Relaxed surfaces of BaBAsF10 (Pnma)

Miller indices refer to the conventional cell with roughly a = 10.7 Å, b = 6.5 Å, c = 12.1 Å. A slab's termination, or an adsorbate's site, needn't be the most stable one. Unless it was free, the lattice is the bulk crystal's, which may come from another functional.

A (100) slab (4 As, 4 B, 4 Ba and 40 F atoms), relaxed in r2SCAN:
52
Lattice="6.3462 0 0 0 11.9488 0 0 0 27.9441" pbc="T T F"
F 3.513 10.081 8.133
F 6.006 10.081 8.133
F 4.76 7.95 8.472
F 4.76 4.928 8.736
As 4.76 9.52 9.154
F 4.76 11.093 9.991
B 4.76 5.053 10.079
F 3.535 8.986 10.328
F 5.984 8.986 10.328
F 3.611 5.739 10.55
F 5.908 5.739 10.55
F 4.76 3.756 10.694
Ba 1.587 7.337 11.179
Ba 4.76 1.296 11.559
F 0.456 11.686 11.929
F 2.717 11.686 11.929
F 1.587 9.736 12.366
B 1.587 11.118 12.527
F 1.587 4.955 12.687
F 0.356 2.836 12.812
F 2.817 2.836 12.812
F 4.76 9.664 13.074
F 3.517 7.537 13.223
F 6.002 7.537 13.223
As 1.587 3.61 13.795
F 1.587 11.414 13.898
F 4.76 0.535 14.046
As 4.76 8.339 14.149
F 0.344 4.412 14.721
F 2.829 4.412 14.721
F 1.587 2.285 14.87
F 3.529 9.113 15.132
F 5.99 9.113 15.132
F 4.76 6.994 15.257
B 4.76 0.831 15.417
F 4.76 2.213 15.578
F 3.629 0.263 16.015
F 5.89 0.263 16.015
Ba 1.587 10.653 16.385
Ba 4.76 4.612 16.765
F 1.587 8.193 17.25
F 0.438 6.21 17.394
F 2.735 6.21 17.394
F 0.362 2.963 17.616
F 2.811 2.963 17.616
B 1.587 6.896 17.865
F 1.587 0.855 17.953
As 1.587 2.429 18.79
F 1.587 7.02 19.208
F 1.587 3.999 19.472
F 0.34 1.868 19.811
F 2.833 1.868 19.811

A (101) slab (8 As, 8 B, 8 Ba and 80 F atoms), relaxed in r2SCAN with the first 54 atoms held:
104
Lattice="6.3462 0 0 0 15.9191 0 0 0 32.1239" pbc="T T F"
F 4.76 2.877 12.041
F 1.587 13.043 12.187
F 1.587 15.288 12.567
B 4.76 1.616 12.65
F 4.76 7.43 12.683
F 4.76 13.723 12.965
F 0.352 4.984 13.122
F 2.821 4.984 13.122
Ba 1.587 10.6 13.115
F 3.624 1.486 13.453
F 5.896 1.486 13.453
B 4.76 8.286 13.785
F 3.624 9.099 13.758
F 5.896 9.099 13.758
F 1.587 6.837 14.185
As 1.587 5.134 14.347
F 3.523 12.136 14.384
F 5.996 12.136 14.384
F 1.587 3.402 14.535
As 4.76 13.347 14.634
Ba 1.587 0.658 14.86
F 3.525 14.542 14.938
F 5.994 14.542 14.938
F 4.76 7.522 14.958
F 0.35 5.228 15.579
F 2.823 5.228 15.579
F 1.587 9.929 15.795
F 4.76 12.94 16.329
F 3.523 1.722 16.545
F 5.996 1.722 16.545
F 0.352 8.327 17.186
F 2.821 8.327 17.186
F 1.587 15.347 17.166
Ba 4.76 6.293 17.264
As 1.587 9.523 17.49
F 4.76 3.549 17.589
F 0.35 10.734 17.74
F 2.823 10.734 17.74
As 4.76 1.816 17.777
F 4.76 0.113 17.939
B 1.587 14.583 18.339
F 0.451 13.771 18.366
F 2.723 13.771 18.366
F 0.451 5.465 18.671
F 2.723 5.465 18.671
F 3.525 1.967 19.002
F 5.994 1.967 19.002
Ba 4.76 12.27 19.009
F 1.587 9.146 19.159
F 1.587 15.439 19.441
B 1.587 5.334 19.474
F 4.76 7.581 19.556
F 4.76 9.827 19.936
F 1.587 4.074 20.083
F 1.587 2.85 7.8
F 3.522 10.739 8.834
F 5.998 10.739 8.834
F 0.345 1.182 9.089
F 2.828 1.182 9.089
F 1.587 8.226 9.139
As 1.587 2.406 9.447
Ba 4.76 15.211 9.518
F 4.76 12.659 9.711
F 0.335 3.57 9.794
F 2.838 3.57 9.794
As 4.76 10.874 10.003
B 1.587 7.607 10.335
F 4.76 9.2 10.364
F 0.448 6.748 10.467
F 2.725 6.748 10.467
F 0.458 14.438 10.773
F 2.715 14.438 10.773
F 1.587 1.889 11.081
Ba 4.76 5.358 11.123
F 3.547 11.165 11.25
F 5.972 11.165 11.25
F 1.587 8.504 11.418
B 1.587 14.291 11.598
F 4.76 0.625 11.661
F 1.587 6.325 20.463
B 4.76 8.578 20.526
F 4.76 14.366 20.706
F 0.374 11.704 20.874
F 2.799 11.704 20.874
Ba 1.587 1.592 21.001
F 4.76 5.062 21.043
F 3.631 8.431 21.351
F 5.888 8.431 21.351
F 3.621 0.202 21.657
F 5.898 0.202 21.657
F 1.587 13.67 21.76
B 4.76 15.263 21.789
As 1.587 11.995 22.121
F 3.508 3.38 22.33
F 6.011 3.38 22.33
F 1.587 10.21 22.413
Ba 1.587 7.659 22.606
As 4.76 4.544 22.677
F 3.518 5.769 23.035
F 6.001 5.769 23.035
F 4.76 14.643 22.984
F 0.349 12.13 23.29
F 2.824 12.13 23.29
F 4.76 4.1 24.324

A (210) slab (12 As, 12 B, 12 Ba and 120 F atoms), relaxed in r2SCAN:
156
Lattice="11.9488 0 0 0 16.4845 0 0 0 28.7269" pbc="T T F"
F 1.764 6.674 7.88
F 4.21 14.916 7.88
F 0.378 1.803 8.839
F 5.596 10.045 8.839
F 3.794 7.638 8.891
F 2.18 15.88 8.891
F 4.399 0.283 9.522
F 3.106 5.332 9.482
As 2.355 6.929 9.463
F 6.909 7.134 9.474
F 1.575 8.525 9.522
F 2.868 13.574 9.482
As 3.62 15.171 9.463
F 11.015 15.376 9.474
Ba 4.592 3.01 9.617
F 6.284 4.93 9.583
Ba 1.383 11.252 9.617
F 11.639 13.172 9.583
F 8.983 1.325 9.782
F 8.94 9.568 9.782
B 0.774 2.142 10.081
F 2.158 2.549 10.068
F 0.884 6.226 10.106
B 5.2 10.385 10.081
F 3.816 10.791 10.068
F 5.09 14.468 10.106
B 6.848 6.058 10.278
B 11.075 14.3 10.278
F 0.033 3.246 10.576
F 5.942 11.488 10.576
F 6.818 2.049 10.657
F 8.135 5.661 10.719
F 11.105 10.291 10.657
F 9.788 13.904 10.719
F 0.681 1.095 11.012
F 5.294 9.337 11.012
F 2.887 7.17 11.116
F 10.326 8.005 11.105
F 3.088 15.412 11.116
F 7.598 16.247 11.105
As 8.306 1.351 11.345
As 9.618 9.593 11.345
F 6.035 6.274 11.419
F 11.888 14.517 11.419
Ba 10.62 5.259 11.474
Ba 7.304 13.502 11.474
F 8.909 2.972 11.61
F 9.014 11.214 11.61
F 9.688 0.656 12.077
F 4.522 3.606 12.125
F 8.235 8.898 12.077
F 1.453 11.848 12.125
F 2.262 4.305 12.81
F 3.713 12.547 12.81
F 7.503 1.436 12.904
F 10.42 9.678 12.904
F 0.302 6.637 13.015
F 5.672 14.879 13.015
Ba 4.703 7.875 13.095
Ba 1.271 16.117 13.095
F 3.003 1.998 13.206
F 2.971 10.24 13.206
As 3.585 3.585 13.622
F 11.022 3.812 13.62
F 9.231 6.238 13.603
As 2.389 11.828 13.622
F 6.901 12.055 13.62
F 8.693 14.48 13.603
F 11.804 1.691 13.955
F 4.225 5.162 14.004
F 2.203 7.477 13.968
F 6.119 9.933 13.955
F 1.749 13.404 14.004
F 3.771 15.719 13.968
B 0.898 7.042 14.215
B 5.077 15.284 14.215
F 6.984 6.91 14.326
F 10.939 15.152 14.326
F 4.965 2.862 14.401
F 1.01 11.105 14.401
B 11.051 2.731 14.512
B 6.872 10.973 14.512
F 7.724 4.611 14.723
F 10.2 12.853 14.723
F 9.745 2.296 14.759
F 0.144 8.082 14.772
F 8.178 10.538 14.759
F 5.83 16.324 14.772
F 2.718 3.534 15.124
F 0.927 5.96 15.107
As 8.364 6.187 15.105
F 3.256 11.777 15.124
F 5.048 14.203 15.107
As 9.56 14.429 15.105
F 8.945 7.775 15.521
F 8.978 16.017 15.521
Ba 7.245 1.897 15.632
Ba 10.678 10.14 15.632
F 11.646 3.135 15.712
F 6.277 11.378 15.712
F 1.529 0.094 15.823
F 4.445 8.337 15.823
F 9.687 5.468 15.917
F 8.236 13.71 15.917
F 7.427 6.167 16.602
F 10.496 14.409 16.602
F 3.714 0.874 16.65
F 2.26 9.116 16.65
F 3.04 6.8 17.117
F 2.935 15.043 17.117
F 5.914 3.498 17.308
Ba 1.329 4.513 17.253
F 0.061 11.74 17.308
Ba 4.645 12.755 17.253
As 2.331 0.18 17.382
As 3.643 8.422 17.382
F 1.623 1.768 17.622
F 9.062 2.602 17.611
F 4.351 10.01 17.622
F 8.861 10.845 17.611
F 6.655 0.435 17.715
F 11.268 8.677 17.715
F 3.813 4.111 18.008
F 2.161 12.354 18.008
F 5.131 7.724 18.07
F 0.843 15.966 18.07
F 11.916 6.527 18.151
F 6.007 14.769 18.151
B 5.101 3.715 18.449
B 0.874 11.957 18.449
F 11.065 3.547 18.621
B 11.175 7.63 18.646
F 6.859 11.789 18.621
B 6.748 15.873 18.646
F 9.791 7.224 18.659
F 8.133 15.466 18.659
F 3.009 0.205 18.945
F 2.966 8.447 18.945
F 5.664 4.842 19.144
Ba 7.357 6.763 19.11
F 0.31 13.085 19.144
Ba 10.566 15.005 19.11
F 10.374 1.248 19.205
F 8.842 4.441 19.245
F 7.55 9.49 19.205
F 9.081 12.683 19.245
F 5.04 2.638 19.253
As 9.594 2.844 19.263
F 0.934 10.881 19.253
As 8.329 11.086 19.263
F 8.155 2.135 19.836
F 9.768 10.377 19.836
F 11.571 7.97 19.888
F 6.353 16.212 19.888
F 10.185 3.099 20.847
F 7.738 11.341 20.847

A (011) slab (8 As, 8 B, 8 Ba and 80 F atoms), relaxed in r2SCAN with the first 52 atoms held:
104
Lattice="10.5187 0 0 0 13.5296 0 0 0 29.2722" pbc="T T F"
F 1.986 1.073 12.123
F 3.273 7.838 12.123
F 3.414 5.559 12.199
F 1.846 12.324 12.199
Ba 7.755 6.343 12.616
Ba 8.023 13.108 12.616
B 3.789 6.75 12.832
B 1.47 13.515 12.832
F 0.077 0.062 12.872
F 4.463 2.768 12.91
F 5.183 6.826 12.872
F 0.796 9.533 12.91
F 1.21 3.884 13.505
F 4.049 10.649 13.505
F 6.469 4.039 13.587
F 9.309 10.804 13.587
F 6.454 1.586 13.682
F 9.324 8.351 13.682
F 1.986 0.007 14.13
F 3.273 6.772 14.13
F 9.723 5.157 14.179
F 6.055 11.921 14.179
F 9.706 2.696 14.272
F 6.072 9.461 14.272
As 5.451 2.845 14.351
As 10.327 9.61 14.351
As 0.191 3.92 14.922
As 5.068 10.685 14.922
F 4.447 4.068 15
F 0.813 10.833 15
F 4.463 1.608 15.094
F 7.246 6.757 15.142
F 0.796 8.373 15.094
F 8.533 13.522 15.142
F 1.195 5.178 15.59
F 4.065 11.943 15.59
F 1.21 2.726 15.685
F 4.049 9.491 15.685
F 6.469 2.881 15.767
F 9.309 9.646 15.767
B 9.049 0.014 16.44
F 9.723 3.997 16.362
F 5.336 6.703 16.4
B 6.729 6.779 16.44
F 6.055 10.762 16.362
F 10.442 13.468 16.4
Ba 2.495 0.422 16.657
Ba 2.764 7.187 16.657
F 8.673 1.205 17.073
F 7.246 5.692 17.149
F 7.105 7.97 17.073
F 8.533 12.456 17.149
F 4.415 0.266 8.075
F 0.845 7.031 8.075
F 9.653 5.687 9.286
F 6.125 12.452 9.286
F 6.201 1.403 9.395
F 8.652 2.97 9.424
F 9.577 8.168 9.395
F 7.127 9.734 9.424
As 5.033 0.186 9.664
As 0.227 6.951 9.664
F 3.871 1.451 10.148
F 1.481 5.749 10.067
F 1.388 8.215 10.148
F 3.778 12.514 10.067
B 8.969 2.989 10.731
B 6.809 9.754 10.731
F 10.386 3.097 10.913
F 5.392 9.861 10.913
Ba 2.388 3.431 11.116
Ba 2.872 10.196 11.116
F 5.538 0.081 11.359
F 8.569 1.793 11.387
F 8.373 4.077 11.417
F 10.24 6.846 11.359
F 7.209 8.558 11.387
F 7.405 10.842 11.417
F 3.113 2.687 17.855
F 3.31 4.971 17.886
F 0.279 6.683 17.914
F 2.146 9.452 17.855
F 1.949 11.736 17.886
F 4.981 13.448 17.914
Ba 7.647 3.333 18.156
Ba 8.131 10.098 18.156
F 5.127 3.668 18.359
F 0.132 10.433 18.359
B 3.709 3.775 18.541
B 1.55 10.54 18.541
F 9.131 5.314 19.124
F 6.647 12.079 19.124
F 6.741 1.015 19.206
F 9.037 7.78 19.206
As 10.292 6.579 19.609
As 5.486 13.343 19.609
F 3.392 3.795 19.848
F 1.867 10.56 19.848
F 0.942 5.361 19.877
F 4.318 12.126 19.877
F 4.394 1.077 19.986
F 0.865 7.842 19.986
F 9.674 6.499 21.197
F 6.104 13.263 21.197

A (112) slab (12 As, 12 B, 12 Ba and 120 F atoms), relaxed in r2SCAN with the first 56 atoms held:
156
Lattice="12.2848 0 0 -5.7281 16.1518 0 0 0 28.4963" pbc="T T F"
F 9.842 3.427 11.94
F 6.433 4.481 12.067
F 6.68 10.144 12.41
F 3.271 11.197 12.537
F 8.49 6.711 12.557
F -3.235 10.662 12.865
F 10.936 1.503 13.031
F -0.347 11.655 13.062
F 7.333 12.426 13.066
Ba 6.464 0.167 13.178
B 4.478 7.545 13.259
F -0.448 8.596 13.256
Ba 1.961 4.461 13.411
F 3.45 6.605 13.359
F 5.161 14.609 13.438
F -4.292 15.595 13.428
F 8.567 2.005 13.504
As 10.076 2.877 13.58
F 0.12 13.82 13.619
F -0.724 3.796 13.674
F 5.671 6.997 13.734
As 7.54 10.82 13.726
F 2.939 15.019 13.792
F -1.949 16.119 13.864
F 4.157 8.673 14.023
F 2.061 1.729 14.068
B -0.025 12.522 14.113
F 9.217 4.28 14.155
F 0.618 6.688 14.341
F 7.775 9.24 14.428
B 4.132 14.599 14.383
F 5.678 2.296 14.473
F 6.056 11.001 14.632
F 1.168 12.101 14.704
As 2.295 0.148 14.77
F 4.164 3.972 14.762
F -1.725 7.172 14.822
As -0.241 8.091 14.917
F 3.987 13.3 14.877
F 1.268 8.964 14.993
F 6.385 4.363 15.137
Ba 7.874 6.508 15.085
F -3.885 11.525 15.068
F -1.054 12.511 15.058
F 10.283 2.372 15.24
B 5.357 3.424 15.237
Ba 3.371 10.802 15.318
F -3.227 14.695 15.43
F 4.454 15.466 15.434
F -1.101 9.465 15.465
F 0.785 0.306 15.632
F 1.345 4.258 15.94
F 0.836 15.923 15.96
F 3.155 0.824 16.086
F 3.402 6.488 16.43
F -0.007 7.541 16.556
F 7.937 11.492 7.686
F 0.74 7.114 7.973
F -2.406 13.126 8.843
F -0.942 15.104 8.942
F 6.655 10.15 9.002
B 7.693 11.155 8.971
F 2.653 15.438 9.025
F 1.809 5.223 9.14
F 4.817 3.311 9.296
F 2.817 12.246 9.279
Ba 9.843 3.796 9.424
F 9.312 1.326 9.488
F -0.177 2.651 9.511
Ba 5.153 8.198 9.549
F 2.048 2.089 9.609
F -0.558 5.791 9.604
As 0.987 6.648 9.604
F 2.521 7.53 9.637
F -3.46 10.568 9.594
F 7.252 12.239 9.751
F 7.165 3.711 9.865
B 8.973 0.012 9.994
F 5.49 5.534 10.053
F 0.168 8.105 10.126
F -0.345 12.963 10.135
As -1.692 14.087 10.077
F -3.136 15.08 10.168
B 0.901 2.13 10.315
F 3.859 10.314 10.341
F 8.964 6.057 10.41
F 4.452 15.576 10.434
As 5.598 3.875 10.693
F 0.502 0.857 10.765
F 7.427 7.695 10.769
F 1.523 10.849 10.853
As 3.019 11.781 10.904
Ba -1.228 10.43 11.018
F 4.574 12.577 10.995
F 8.133 0.22 11.107
B 8.634 7.154 11.238
F -2.643 8.11 11.161
F 5.746 2.258 11.327
F 1.2 6.228 11.287
F -2.46 13.038 11.294
Ba 6.681 14.416 11.265
F 1.001 2.995 11.439
F -0.983 15.021 11.376
F 4.075 4.105 11.521
F 2.214 13.156 11.515
F 4.618 7.922 11.925
F 5.217 3.046 16.571
F 5.76 6.863 16.975
F 1.893 13.964 16.982
F 8.834 7.974 17.057
F 5.09 12.099 17.12
F 8.636 4.74 17.209
F 4.089 8.71 17.169
Ba -2.574 12.705 17.231
F 6.567 14.082 17.202
F 0.193 2.859 17.335
B 1.201 3.815 17.258
F 1.702 10.749 17.389
Ba 11.063 0.538 17.479
F -0.467 14.543 17.501
F 8.312 0.119 17.643
As 1.088 15.34 17.592
F 2.408 3.273 17.727
F -2.952 10.111 17.731
As 4.237 7.094 17.803
F 0.871 4.911 18.086
F -0.345 11.544 18.062
F 5.976 0.654 18.155
B 8.934 8.838 18.182
F 7.243 12.04 18.328
F 9.667 2.863 18.37
F 4.345 5.434 18.444
As 5.799 13.033 18.419
F 4.452 14.157 18.361
B 0.862 10.956 18.502
F 2.671 7.257 18.631
F -3.145 14.881 18.745
F 1.011 0.4 18.902
Ba 4.682 2.77 18.948
F 7.314 3.438 18.859
As 8.848 4.321 18.892
F 10.393 5.177 18.892
F 7.788 8.879 18.887
F -2.273 8.317 18.986
F 0.523 9.642 19.008
Ba -0.008 7.173 19.072
F 5.018 7.658 19.2
F 1.29 14.874 19.217
F 8.026 5.745 19.356
F 3.18 0.818 19.495
F 1.454 11.683 19.471
B -3.586 15.965 19.525
F 5.049 12.016 19.554
F 6.513 13.994 19.653
F 9.095 3.855 20.524
F -3.83 15.628 20.811
